Relaxed structures from a DFT study of B at the coincidence interface of Cu(111) with bcc Ta(110)

They can include metastable forms and reference structures, such as a clean host or a free molecule. Learned potentials proposed many of the starting structures, and made any amorphous part.

A periodic cell (BCu98Ta40), relaxed in r2SCAN with the first 24 atoms held:
139
Lattice="7.5846 4.379 0 -2.5282 8.7579 0 0.9129 1.7468 23.9855" pbc="T T T"
Ta 0.338 3.872 20.048
Ta 3.619 4.77 20.002
Ta 6.896 5.652 20.015
Ta 4.634 7.392 20.05
Ta -0.975 8.268 20.037
Ta 0.043 10.903 19.997
Ta 3.338 11.817 20.033
Ta 1.357 6.507 20.109
Ta 2.33 9.189 20.098
Ta 5.619 10.016 20.083
Cu 1.108 2.26 22.237
Cu 2.27 4.449 22.222
Cu 5.094 4.63 22.236
Cu 1.385 11.192 22.22
Cu 3.554 6.615 22.31
Cu 6.22 6.824 22.319
Cu 0.084 9.008 22.298
Cu 5.026 13.202 22.303
Cu 4.904 8.844 22.408
Cu 3.815 10.988 22.425
Cu 6.289 11.154 22.401
Cu 7.389 9.021 22.455
Cu 1.112 6.769 22.619
Cu 2.482 8.844 22.604
Cu 2.803 2.068 0.334
Cu 0.247 2.02 0.408
Cu 4.059 4.225 0.4
Cu 6.584 4.215 0.387
Cu -0.975 8.651 0.373
Cu 2.802 10.793 0.41
Cu 1.518 4.185 0.494
Cu 2.801 6.358 0.547
Cu 5.307 6.397 0.499
Cu 1.529 8.63 0.5
Cu 4.073 8.578 0.507
Cu 5.347 10.818 0.45
Cu -1.032 4.219 0.584
Cu 0.244 6.442 0.595
Cu 1.546 1.305 2.462
Cu 0.259 3.459 2.545
Cu 2.806 3.476 2.493
Cu 5.333 3.48 2.475
Cu 4.054 5.646 2.55
Cu 6.595 5.658 2.497
Cu 4.045 10.044 2.513
Cu 1.528 10.063 2.499
Cu 5.331 12.249 2.477
Cu 1.509 5.648 2.576
Cu -1.033 5.664 2.585
Cu 2.77 7.845 2.554
Cu 5.293 7.833 2.581
Cu 0.247 7.878 2.558
Cu 0.276 0.543 4.54
Cu 4.056 11.482 4.548
Cu 1.532 2.732 4.562
Cu 4.061 2.732 4.552
Cu 0.231 4.907 4.612
Cu 2.776 4.913 4.594
Cu 5.323 4.915 4.557
Cu -1.025 7.105 4.606
Cu 1.497 7.096 4.621
Cu 4.019 7.093 4.621
Cu 6.571 7.095 4.585
Cu 0.26 9.305 4.578
Cu 2.772 9.283 4.59
Cu 5.278 9.28 4.62
Cu 0.26 1.981 6.606
Cu 2.786 1.982 6.62
Cu 1.492 4.18 6.638
Cu 4.048 4.175 6.602
Cu 6.584 4.162 6.582
Cu 5.297 6.356 6.629
Cu -1.014 8.545 6.638
Cu 2.784 10.712 6.613
Cu 0.226 6.348 6.684
Cu 2.745 6.35 6.696
Cu 1.503 8.523 6.674
Cu 4.007 8.523 6.712
Cu 6.545 8.531 6.653
Cu 5.283 10.713 6.665
Cu 2.758 3.478 8.621
Cu 6.579 5.596 8.624
Cu 2.782 12.142 8.597
Cu 0.238 3.422 8.691
Cu -1.033 5.566 8.718
Cu 4.046 5.634 8.68
Cu 0.219 7.79 8.749
Cu 5.31 7.784 8.738
Cu -1.036 10.01 8.676
Cu 1.513 9.956 8.671
Cu 5.259 12.158 8.673
Cu 1.481 5.612 8.804
Cu 4.013 9.95 8.795
Cu 2.749 7.767 8.858
Cu 5.333 4.766 10.596
Cu 1.433 11.478 10.565
Cu 1.567 2.807 10.732
Cu -1.181 6.962 10.682
Cu 0.193 9.369 10.711
Cu 2.904 5.003 10.819
Cu 6.654 6.911 10.755
Cu 5.246 13.554 10.752
Cu 0.214 4.777 10.89
Cu 4.198 7.093 10.89
Cu 5.314 9.222 10.861
Cu 3.859 11.329 10.903
Cu 1.355 7.011 10.986
Cu 2.631 9.17 10.979
B -0.903 8.382 12.08
Ta 0.961 1.722 13.05
Ta 1.917 4.369 13.114
Ta 5.25 5.33 13.078
Ta -0.305 6.196 13.128
Ta 6.297 7.934 13.117
Ta 1.806 11.433 13.071
Ta 2.972 6.966 13.18
Ta 4.013 9.58 13.184
Ta 4.892 12.219 13.228
Ta 0.884 8.801 13.282
Ta 0.338 3.93 15.405
Ta 3.611 4.801 15.399
Ta 6.912 5.695 15.403
Ta 0.08 10.937 15.38
Ta 1.337 6.546 15.475
Ta 4.635 7.422 15.453
Ta -0.938 8.311 15.506
Ta 2.394 9.184 15.525
Ta 5.647 10.054 15.456
Ta 3.344 11.819 15.465
Ta 0.963 1.72 17.722
Ta 1.966 4.354 17.72
Ta 5.25 5.234 17.721
Ta 1.704 11.362 17.724
Ta -0.306 6.096 17.8
Ta 2.976 6.976 17.787
Ta 6.271 7.847 17.75
Ta 0.707 8.723 17.79
Ta 3.995 9.607 17.793
Ta 5.002 12.237 17.76

A periodic cell (BCu98Ta40), relaxed in r2SCAN with the first 24 atoms held:
139
Lattice="7.5846 4.379 0 -2.5282 8.7579 0 0.9129 1.7468 23.9855" pbc="T T T"
Ta 0.338 3.872 20.048
Ta 3.619 4.77 20.002
Ta 6.896 5.652 20.015
Ta 4.634 7.392 20.05
Ta -0.975 8.268 20.037
Ta 0.043 10.903 19.997
Ta 3.338 11.817 20.033
Ta 1.357 6.507 20.109
Ta 2.33 9.189 20.098
Ta 5.619 10.016 20.083
Cu 1.108 2.26 22.237
Cu 2.27 4.449 22.222
Cu 5.094 4.63 22.236
Cu 1.385 11.192 22.22
Cu 3.554 6.615 22.31
Cu 6.22 6.824 22.319
Cu 0.084 9.008 22.298
Cu 5.026 13.202 22.303
Cu 4.904 8.844 22.408
Cu 3.815 10.988 22.425
Cu 6.289 11.154 22.401
Cu 7.389 9.021 22.455
Cu 1.112 6.769 22.619
Cu 2.482 8.844 22.604
Cu 2.851 2.101 0.329
Cu 0.291 2.054 0.408
Cu 6.633 4.246 0.387
Cu 4.105 4.257 0.397
Cu -0.926 8.682 0.364
Cu 2.849 10.822 0.412
Cu 5.397 10.85 0.444
Cu 1.563 4.22 0.495
Cu 2.845 6.392 0.549
Cu 5.352 6.427 0.503
Cu 4.119 8.609 0.506
Cu 1.577 8.658 0.505
Cu -0.989 4.248 0.593
Cu 0.29 6.468 0.602
Cu 1.636 1.363 2.45
Cu 0.343 3.519 2.55
Cu 2.894 3.535 2.487
Cu 5.421 3.538 2.471
Cu 4.14 5.704 2.549
Cu 6.683 5.718 2.497
Cu 1.615 10.12 2.499
Cu 4.134 10.101 2.509
Cu 5.422 12.306 2.474
Cu -0.948 5.721 2.599
Cu 1.593 5.704 2.584
Cu 0.334 7.932 2.563
Cu 2.856 7.899 2.56
Cu 5.375 7.891 2.59
Cu 0.408 0.629 4.53
Cu 1.661 2.815 4.55
Cu 4.191 2.819 4.546
Cu 4.186 11.566 4.543
Cu 0.355 4.99 4.629
Cu 2.904 4.995 4.591
Cu 5.451 5.001 4.556
Cu -0.897 7.188 4.62
Cu 1.621 7.176 4.631
Cu 4.144 7.171 4.627
Cu 6.692 7.183 4.593
Cu 0.387 9.389 4.58
Cu 2.898 9.367 4.586
Cu 5.404 9.365 4.632
Cu 0.428 2.098 6.589
Cu 2.955 2.099 6.61
Cu 1.674 4.284 6.633
Cu 4.213 4.288 6.604
Cu 6.761 4.275 6.57
Cu 5.457 6.464 6.646
Cu -0.848 8.655 6.649
Cu 2.951 10.828 6.602
Cu 0.389 6.452 6.712
Cu 2.917 6.451 6.698
Cu 1.668 8.634 6.671
Cu 4.175 8.623 6.701
Cu 6.706 8.647 6.681
Cu 5.452 10.823 6.68
Cu 6.795 5.742 8.602
Cu 2.998 12.305 8.575
Cu 0.468 3.574 8.668
Cu 2.971 3.597 8.656
Cu 4.239 5.754 8.729
Cu 1.708 10.107 8.656
Cu 4.205 10.056 8.745
Cu -0.821 10.155 8.658
Cu 5.48 12.281 8.7
Cu -0.838 5.736 8.789
Cu 1.701 5.733 8.789
Cu 0.423 7.935 8.76
Cu 2.952 7.886 8.825
Cu 5.497 7.93 8.773
Cu 5.606 4.952 10.611
Cu 1.761 11.649 10.57
Cu 6.92 7.175 10.662
Cu -2.009 9.354 10.69
Cu 0.409 9.52 10.731
Cu 1.842 2.912 10.803
Cu 4.15 11.44 10.759
Cu 0.47 4.954 10.853
Cu 3.117 5.089 10.915
Cu 1.594 7.129 10.902
Cu -0.859 7.27 10.852
Cu 2.802 9.305 10.892
Cu 5.558 9.433 10.943
Cu 4.369 7.255 10.961
B 6.791 5.675 12.105
Ta 6.196 7.802 13.116
Ta 0.679 8.619 13.134
Ta 1.602 11.226 13.07
Ta 4.973 12.28 13.062
Ta 1.065 1.753 13.172
Ta 1.898 4.386 13.152
Ta 4.978 5.146 13.209
Ta -0.392 6.059 13.152
Ta 2.916 6.999 13.189
Ta 3.996 9.606 13.161
Ta 0.275 3.896 15.428
Ta -0.988 8.263 15.434
Ta 5.584 10.027 15.441
Ta 3.32 11.774 15.389
Ta 3.539 4.755 15.483
Ta 6.86 5.645 15.457
Ta 1.287 6.524 15.476
Ta 4.585 7.396 15.461
Ta 2.323 9.149 15.457
Ta 0.055 10.882 15.452
Ta 0.938 1.699 17.728
Ta 1.938 4.342 17.74
Ta 5.231 5.209 17.735
Ta 1.695 11.329 17.724
Ta 4.98 12.219 17.744
Ta -0.338 6.08 17.787
Ta 2.953 6.978 17.789
Ta 6.242 7.829 17.765
Ta 0.682 8.7 17.772
Ta 3.971 9.597 17.777

A periodic cell (BCu98Ta40), relaxed in r2SCAN with the first 24 atoms held:
139
Lattice="7.5846 4.379 0 -2.5282 8.7579 0 0.9129 1.7468 23.9855" pbc="T T T"
Ta 0.338 3.872 20.048
Ta 3.619 4.77 20.002
Ta 6.896 5.652 20.015
Ta 4.634 7.392 20.05
Ta -0.975 8.268 20.037
Ta 0.043 10.903 19.997
Ta 3.338 11.817 20.033
Ta 1.357 6.507 20.109
Ta 2.33 9.189 20.098
Ta 5.619 10.016 20.083
Cu 1.108 2.26 22.237
Cu 2.27 4.449 22.222
Cu 5.094 4.63 22.236
Cu 1.385 11.192 22.22
Cu 3.554 6.615 22.31
Cu 6.22 6.824 22.319
Cu 0.084 9.008 22.298
Cu 5.026 13.202 22.303
Cu 4.904 8.844 22.408
Cu 3.815 10.988 22.425
Cu 6.289 11.154 22.401
Cu 7.389 9.021 22.455
Cu 1.112 6.769 22.619
Cu 2.482 8.844 22.604
Cu 2.833 2.124 0.329
Cu 0.277 2.077 0.41
Cu 4.088 4.281 0.396
Cu 6.613 4.27 0.389
Cu -0.945 8.706 0.364
Cu 2.831 10.847 0.413
Cu 5.378 10.874 0.444
Cu 1.548 4.246 0.499
Cu 5.336 6.451 0.502
Cu 4.102 8.636 0.508
Cu 1.559 8.683 0.5
Cu -1.005 4.273 0.588
Cu 2.831 6.42 0.552
Cu 0.269 6.494 0.594
Cu 1.602 1.405 2.457
Cu 0.314 3.564 2.546
Cu 2.864 3.579 2.489
Cu 5.386 3.583 2.477
Cu 4.111 5.751 2.549
Cu 6.651 5.762 2.499
Cu 4.099 10.148 2.513
Cu 1.58 10.164 2.501
Cu 5.384 12.351 2.476
Cu -0.982 5.768 2.59
Cu 1.562 5.753 2.577
Cu 5.347 7.938 2.581
Cu 0.298 7.977 2.557
Cu 2.823 7.95 2.558
Cu 0.356 0.69 4.541
Cu 1.617 2.878 4.55
Cu 4.14 2.88 4.559
Cu 0.31 5.057 4.612
Cu 2.859 5.061 4.583
Cu 5.404 5.065 4.559
Cu 1.573 7.248 4.62
Cu 4.104 7.246 4.611
Cu 6.651 7.249 4.585
Cu -0.951 7.255 4.613
Cu 0.335 9.449 4.587
Cu 2.848 9.434 4.596
Cu 5.357 9.432 4.624
Cu 4.13 11.629 4.555
Cu 0.372 2.179 6.589
Cu 2.887 2.174 6.628
Cu 1.61 4.369 6.615
Cu 4.15 4.37 6.607
Cu 6.689 4.354 6.586
Cu 5.401 6.557 6.626
Cu 2.881 10.906 6.63
Cu 0.323 6.546 6.68
Cu 2.868 6.551 6.657
Cu -0.918 8.734 6.664
Cu 1.602 8.723 6.688
Cu 4.118 8.721 6.703
Cu 6.646 8.737 6.665
Cu 5.381 10.908 6.68
Cu 5.436 3.628 8.601
Cu 2.883 3.698 8.646
Cu 6.715 5.844 8.586
Cu 1.612 1.477 8.69
Cu 0.377 3.668 8.654
Cu 1.654 5.869 8.695
Cu 4.163 5.875 8.689
Cu 1.617 10.217 8.706
Cu 5.392 12.369 8.715
Cu -0.916 5.856 8.758
Cu 0.345 8.038 8.772
Cu 2.889 8.015 8.812
Cu 5.425 8.037 8.763
Cu 4.138 10.169 8.799
Cu 4.137 3.056 10.626
Cu 5.511 5.109 10.559
Cu 1.701 3.005 10.748
Cu 0.472 5.183 10.673
Cu 6.764 7.207 10.681
Cu 5.375 13.776 10.739
Cu 0.284 9.643 10.79
Cu 4.008 11.586 10.84
Cu 3.048 5.248 10.872
Cu 1.589 7.303 10.876
Cu -0.902 7.393 10.901
Cu 2.723 9.453 10.902
Cu 4.292 7.394 10.956
Cu 5.53 9.557 10.963
B 0.282 3.766 12.093
Ta 0.94 1.683 13.057
Ta 5.155 5.085 13.068
Ta -0.324 5.965 13.123
Ta 0.66 8.604 13.132
Ta 1.711 11.197 13.099
Ta 5.04 12.168 13.128
Ta 2.073 4.325 13.22
Ta 2.947 6.957 13.177
Ta 3.98 9.569 13.182
Ta 6.059 7.732 13.26
Ta 6.877 5.602 15.384
Ta -0.965 8.229 15.415
Ta 0.045 10.845 15.407
Ta 3.352 11.735 15.417
Ta 0.308 3.852 15.493
Ta 3.616 4.718 15.456
Ta 1.31 6.484 15.456
Ta 4.566 7.351 15.513
Ta 2.324 9.113 15.467
Ta 5.62 9.988 15.47
Ta 0.945 1.689 17.722
Ta 1.959 4.317 17.745
Ta 5.243 5.185 17.721
Ta 1.696 11.311 17.73
Ta 4.997 12.199 17.738
Ta -0.316 6.056 17.798
Ta 2.952 6.957 17.781
Ta 6.25 7.816 17.774
Ta 0.684 8.691 17.764
Ta 3.974 9.587 17.798

A periodic cell (BCu98Ta40), relaxed in r2SCAN with the first 24 atoms held:
139
Lattice="7.5846 4.379 0 -2.5282 8.7579 0 0.9129 1.7468 23.9855" pbc="T T T"
Ta 0.338 3.872 20.048
Ta 3.619 4.77 20.002
Ta 6.896 5.652 20.015
Ta 4.634 7.392 20.05
Ta -0.975 8.268 20.037
Ta 0.043 10.903 19.997
Ta 3.338 11.817 20.033
Ta 1.357 6.507 20.109
Ta 2.33 9.189 20.098
Ta 5.619 10.016 20.083
Cu 1.108 2.26 22.237
Cu 2.27 4.449 22.222
Cu 5.094 4.63 22.236
Cu 1.385 11.192 22.22
Cu 3.554 6.615 22.31
Cu 6.22 6.824 22.319
Cu 0.084 9.008 22.298
Cu 5.026 13.202 22.303
Cu 4.904 8.844 22.408
Cu 3.815 10.988 22.425
Cu 6.289 11.154 22.401
Cu 7.389 9.021 22.455
Cu 1.112 6.769 22.619
Cu 2.482 8.844 22.604
Cu 2.872 2.096 0.333
Cu 0.313 2.049 0.414
Cu 6.653 4.243 0.392
Cu 4.126 4.252 0.403
Cu -0.904 8.678 0.368
Cu 2.872 10.818 0.417
Cu 5.421 10.844 0.446
Cu 1.582 4.217 0.502
Cu 5.373 6.422 0.511
Cu 4.14 8.604 0.51
Cu 1.599 8.653 0.511
Cu -0.965 4.241 0.601
Cu 2.866 6.389 0.553
Cu 0.313 6.461 0.611
Cu 1.677 1.354 2.458
Cu 2.933 3.527 2.497
Cu 5.462 3.531 2.481
Cu 6.721 5.71 2.509
Cu -2.12 7.919 2.477
Cu 1.657 10.113 2.508
Cu 4.179 10.094 2.517
Cu 0.383 3.509 2.564
Cu -0.903 5.71 2.611
Cu 1.635 5.697 2.599
Cu 4.178 5.696 2.563
Cu 0.378 7.923 2.572
Cu 2.898 7.892 2.569
Cu 5.417 7.883 2.603
Cu 0.466 0.617 4.54
Cu 1.721 2.802 4.566
Cu 4.251 2.81 4.56
Cu 0.419 4.973 4.65
Cu 2.962 4.979 4.616
Cu 5.505 4.988 4.576
Cu -0.834 7.177 4.628
Cu 1.686 7.167 4.647
Cu 4.205 7.161 4.646
Cu 6.748 7.168 4.614
Cu 0.449 9.378 4.589
Cu 2.962 9.359 4.595
Cu 5.469 9.353 4.649
Cu 4.247 11.557 4.555
Cu 0.506 2.081 6.607
Cu 4.287 4.267 6.643
Cu 0.508 10.844 6.625
Cu 3.031 10.818 6.618
Cu 4.307 13.023 6.59
Cu -0.8 4.247 6.709
Cu 1.752 4.256 6.675
Cu 0.473 6.435 6.716
Cu 3 6.429 6.72
Cu 5.531 6.444 6.677
Cu -0.769 8.641 6.656
Cu 1.753 8.629 6.684
Cu 4.258 8.614 6.718
Cu 5.533 10.813 6.69
Cu 6.898 5.737 8.63
Cu 3.104 12.291 8.614
Cu 0.548 3.53 8.72
Cu 3.082 3.56 8.723
Cu -0.721 10.136 8.669
Cu 1.805 10.114 8.684
Cu 5.581 12.276 8.71
Cu -0.75 5.714 8.788
Cu 1.792 5.697 8.802
Cu 4.341 5.722 8.784
Cu 0.523 7.918 8.752
Cu 3.044 7.853 8.81
Cu 5.586 7.9 8.807
Cu 4.299 10.047 8.766
Cu 5.8 4.98 10.661
Cu -1.9 9.365 10.73
Cu 0.532 9.492 10.737
Cu 1.945 11.65 10.675
Cu 1.932 2.872 10.83
Cu 0.528 4.92 10.835
Cu 6.992 7.118 10.79
Cu -0.747 7.237 10.834
Cu 2.919 9.253 10.834
Cu 4.341 11.457 10.771
Cu 3.202 5.053 10.945
Cu 1.684 7.101 10.902
Cu 5.626 9.383 10.934
Cu 4.449 7.203 10.999
B 3.229 11.778 12.591
Ta 0.865 1.84 13.107
Ta 5.072 5.146 13.103
Ta 0.608 8.511 13.139
Ta 3.99 9.67 13.134
Ta 1.196 11.164 13.063
Ta 5.28 12.338 13.085
Ta 1.836 4.418 13.165
Ta -0.361 5.986 13.162
Ta 2.949 6.986 13.198
Ta 6.136 7.821 13.171
Ta 3.291 11.778 15.246
Ta 3.542 4.752 15.427
Ta 6.841 5.646 15.38
Ta 2.28 9.154 15.418
Ta 0.235 3.901 15.475
Ta 1.303 6.52 15.498
Ta 4.555 7.399 15.452
Ta -0.96 8.263 15.51
Ta 5.57 10.036 15.46
Ta -0.036 10.89 15.492
Ta 0.915 1.704 17.729
Ta 5.225 5.196 17.713
Ta 1.691 11.337 17.707
Ta 4.962 12.212 17.725
Ta 1.946 4.344 17.754
Ta -0.346 6.076 17.81
Ta 2.96 6.977 17.786
Ta 6.211 7.833 17.768
Ta 0.685 8.707 17.775
Ta 3.948 9.609 17.77

A periodic cell (BCu98Ta40), relaxed in r2SCAN with the first 24 atoms held:
139
Lattice="7.5846 4.379 0 -2.5282 8.7579 0 0.9129 1.7468 23.9855" pbc="T T T"
Ta 0.338 3.872 20.048
Ta 3.619 4.77 20.002
Ta 6.896 5.652 20.015
Ta 4.634 7.392 20.05
Ta -0.975 8.268 20.037
Ta 0.043 10.903 19.997
Ta 3.338 11.817 20.033
Ta 1.357 6.507 20.109
Ta 2.33 9.189 20.098
Ta 5.619 10.016 20.083
Cu 1.108 2.26 22.237
Cu 2.27 4.449 22.222
Cu 5.094 4.63 22.236
Cu 1.385 11.192 22.22
Cu 3.554 6.615 22.31
Cu 6.22 6.824 22.319
Cu 0.084 9.008 22.298
Cu 5.026 13.202 22.303
Cu 4.904 8.844 22.408
Cu 3.815 10.988 22.425
Cu 6.289 11.154 22.401
Cu 7.389 9.021 22.455
Cu 1.112 6.769 22.619
Cu 2.482 8.844 22.604
Cu 2.764 2.089 0.342
Cu 0.208 2.043 0.418
Cu 4.02 4.248 0.406
Cu 6.544 4.239 0.397
Cu -1.017 8.672 0.379
Cu 2.761 10.817 0.415
Cu 1.482 4.209 0.506
Cu 5.269 6.422 0.505
Cu 4.033 8.606 0.516
Cu 1.489 8.655 0.499
Cu 5.305 10.843 0.457
Cu -1.071 4.245 0.582
Cu 2.766 6.386 0.558
Cu 0.204 6.467 0.591
Cu 1.467 1.344 2.48
Cu 2.732 3.517 2.512
Cu 5.255 3.524 2.493
Cu 6.521 5.702 2.517
Cu 1.448 10.107 2.511
Cu 3.968 10.095 2.526
Cu 5.251 12.294 2.498
Cu 0.189 3.503 2.555
Cu -1.106 5.712 2.583
Cu 1.441 5.695 2.58
Cu 3.986 5.69 2.562
Cu 0.17 7.923 2.559
Cu 2.697 7.895 2.561
Cu 5.224 7.882 2.583
Cu 0.156 0.602 4.577
Cu 1.421 2.786 4.586
Cu 3.948 2.792 4.583
Cu 0.13 4.975 4.607
Cu 2.674 4.975 4.604
Cu 5.213 4.976 4.589
Cu -1.139 7.169 4.613
Cu 1.389 7.168 4.62
Cu 3.919 7.165 4.619
Cu 6.464 7.163 4.6
Cu 0.142 9.366 4.602
Cu 2.659 9.357 4.607
Cu 5.171 9.354 4.62
Cu 3.937 11.548 4.584
Cu 0.103 2.054 6.641
Cu 3.903 4.248 6.644
Cu 6.426 4.233 6.647
Cu 1.359 4.256 6.635
Cu 5.157 6.442 6.646
Cu 6.411 8.635 6.647
Cu 2.636 2.057 6.665
Cu 0.085 6.437 6.673
Cu 2.612 6.443 6.669
Cu -1.172 8.616 6.672
Cu 1.355 8.62 6.694
Cu 3.868 8.62 6.702
Cu 2.629 10.8 6.674
Cu 5.134 10.803 6.691
Cu 1.295 1.319 8.708
Cu 0.054 3.523 8.674
Cu 5.102 3.471 8.71
Cu 2.563 3.557 8.675
Cu 1.314 5.727 8.732
Cu 3.855 5.743 8.682
Cu 6.368 5.666 8.684
Cu 5.15 7.924 8.707
Cu 6.394 10.096 8.74
Cu 0.059 7.897 8.757
Cu 2.579 7.894 8.815
Cu 1.317 10.061 8.759
Cu 3.84 10.06 8.829
Cu 5.089 12.246 8.759
Cu 1.231 2.79 10.742
Cu 3.637 2.782 10.716
Cu 4.981 4.885 10.694
Cu 6.375 7.047 10.716
Cu 0.074 4.912 10.808
Cu 7.51 4.912 10.847
Cu 2.579 5.099 10.755
Cu -1.226 7.202 10.816
Cu 3.978 7.292 10.797
Cu -0.089 9.381 10.811
Cu 1.267 7.153 10.923
Cu 5.222 9.411 10.871
Cu 2.459 9.333 11.001
Cu 3.713 11.484 10.95
B 3.724 4.739 12.552
Ta 1.03 1.566 13.119
Ta 1.675 4.206 13.078
Ta 5.747 5.361 13.083
Ta -0.274 6.176 13.146
Ta 2.961 6.858 13.114
Ta 6.36 8.017 13.118
Ta 1.9 11.384 13.128
Ta 0.824 8.722 13.179
Ta 4.012 9.537 13.192
Ta 5.114 12.123 13.171
Ta 3.668 4.759 15.237
Ta 4.678 7.383 15.399
Ta 0.12 10.893 15.38
Ta 3.423 11.781 15.445
Ta 0.333 3.895 15.5
Ta 6.996 5.646 15.499
Ta 1.385 6.5 15.454
Ta -0.86 8.258 15.478
Ta 2.406 9.133 15.459
Ta 5.658 10.017 15.489
Ta 0.994 1.702 17.731
Ta 2.001 4.339 17.711
Ta 5.255 5.209 17.704
Ta 1.722 11.35 17.721
Ta -0.273 6.074 17.807
Ta 3.001 6.956 17.756
Ta 6.271 7.833 17.759
Ta 0.747 8.703 17.781
Ta 3.991 9.588 17.791
Ta 5.02 12.209 17.77

A periodic cell (BCu97Ta40), relaxed in r2SCAN with the first 24 atoms held:
138
Lattice="7.5846 4.379 0 -2.5282 8.7579 0 0.9129 1.7468 23.9855" pbc="T T T"
Ta 0.338 3.872 20.048
Ta 3.619 4.77 20.002
Ta 6.896 5.652 20.015
Ta 4.634 7.392 20.05
Ta -0.975 8.268 20.037
Ta 0.043 10.903 19.997
Ta 3.338 11.817 20.033
Ta 1.357 6.507 20.109
Ta 2.33 9.189 20.098
Ta 5.619 10.016 20.083
Cu 1.108 2.26 22.237
Cu 2.27 4.449 22.222
Cu 5.094 4.63 22.236
Cu 1.385 11.192 22.22
Cu 3.554 6.615 22.31
Cu 6.22 6.824 22.319
Cu 0.084 9.008 22.298
Cu 5.026 13.202 22.303
Cu 4.904 8.844 22.408
Cu 3.815 10.988 22.425
Cu 6.289 11.154 22.401
Cu 7.389 9.021 22.455
Cu 1.112 6.769 22.619
Cu 2.482 8.844 22.604
Cu 2.836 2.076 0.346
Cu 0.278 2.03 0.42
Cu 4.09 4.234 0.41
Cu 6.617 4.223 0.399
Cu -0.943 8.657 0.384
Cu 2.834 10.8 0.424
Cu 1.548 4.198 0.508
Cu 5.339 6.404 0.514
Cu 1.562 8.635 0.518
Cu 4.104 8.586 0.519
Cu 5.381 10.825 0.46
Cu -0.999 4.226 0.604
Cu 0.277 6.446 0.615
Cu 2.831 6.37 0.559
Cu 1.606 1.318 2.483
Cu 2.864 3.492 2.514
Cu 5.392 3.494 2.496
Cu 6.656 5.674 2.52
Cu 1.587 10.076 2.526
Cu 4.107 10.058 2.536
Cu 5.392 12.262 2.5
Cu 0.32 3.476 2.574
Cu -0.972 5.677 2.619
Cu 1.567 5.666 2.608
Cu 4.112 5.661 2.57
Cu 5.351 7.848 2.607
Cu 0.308 7.891 2.589
Cu 2.829 7.858 2.584
Cu 0.362 0.563 4.572
Cu 1.621 2.752 4.596
Cu 4.148 2.754 4.583
Cu 2.858 4.934 4.628
Cu 5.409 4.937 4.586
Cu -0.936 7.124 4.647
Cu 6.655 7.12 4.622
Cu 0.346 9.326 4.622
Cu 2.858 9.304 4.625
Cu 4.143 11.501 4.581
Cu 0.321 4.927 4.664
Cu 1.582 7.122 4.673
Cu 4.105 7.109 4.655
Cu 5.368 9.298 4.661
Cu 0.368 2.013 6.638
Cu 4.155 4.209 6.641
Cu 4.16 12.944 6.625
Cu 1.622 4.194 6.705
Cu 0.344 6.373 6.747
Cu 2.858 6.374 6.742
Cu 5.407 6.387 6.674
Cu 4.124 8.539 6.741
Cu -0.907 8.564 6.687
Cu 1.616 8.573 6.747
Cu 6.665 8.564 6.723
Cu 2.893 10.739 6.653
Cu 5.402 10.737 6.71
Cu 0.374 10.771 6.671
Cu 2.886 12.172 8.646
Cu 2.949 3.49 8.733
Cu 6.7 5.63 8.657
Cu -0.921 10.036 8.694
Cu 5.374 12.171 8.74
Cu 0.398 3.441 8.759
Cu -0.885 5.64 8.823
Cu 4.184 5.694 8.752
Cu 0.36 7.833 8.802
Cu 5.46 7.837 8.814
Cu 4.153 9.95 8.791
Cu 1.642 10.053 8.81
Cu 1.638 5.612 8.857
Cu 2.873 7.797 8.885
B 1.642 11.607 10.396
Cu 5.503 4.743 10.653
Cu 1.894 2.822 10.822
Cu 6.819 6.939 10.8
Cu 0.273 9.399 10.752
Cu 3.835 11.295 10.847
Cu 5.41 13.614 10.766
Cu 0.34 4.753 10.922
Cu 3.129 4.951 10.94
Cu -1.004 7.167 10.851
Cu 5.436 9.367 10.937
Cu 1.463 6.946 10.992
Cu 4.349 7.144 10.964
Cu 2.667 9.123 10.996
Ta 1.634 11.398 12.73
Ta 0.94 1.743 13.077
Ta 5.22 5.318 13.106
Ta 4.949 12.249 13.091
Ta 1.873 4.394 13.158
Ta -0.367 6.112 13.178
Ta 2.955 7.005 13.18
Ta 6.243 7.915 13.154
Ta 0.697 8.694 13.151
Ta 3.978 9.636 13.183
Ta 0.059 10.921 15.337
Ta 0.301 3.922 15.447
Ta 3.583 4.799 15.396
Ta 6.886 5.68 15.402
Ta -0.979 8.299 15.425
Ta 2.323 9.183 15.445
Ta 3.316 11.82 15.357
Ta 1.313 6.557 15.472
Ta 4.597 7.427 15.456
Ta 5.598 10.062 15.472
Ta 0.952 1.718 17.707
Ta 1.961 4.35 17.725
Ta 5.238 5.218 17.711
Ta 1.694 11.354 17.686
Ta 4.984 12.234 17.736
Ta -0.322 6.097 17.797
Ta 2.959 6.984 17.794
Ta 6.248 7.845 17.763
Ta 0.688 8.73 17.756
Ta 3.965 9.617 17.778
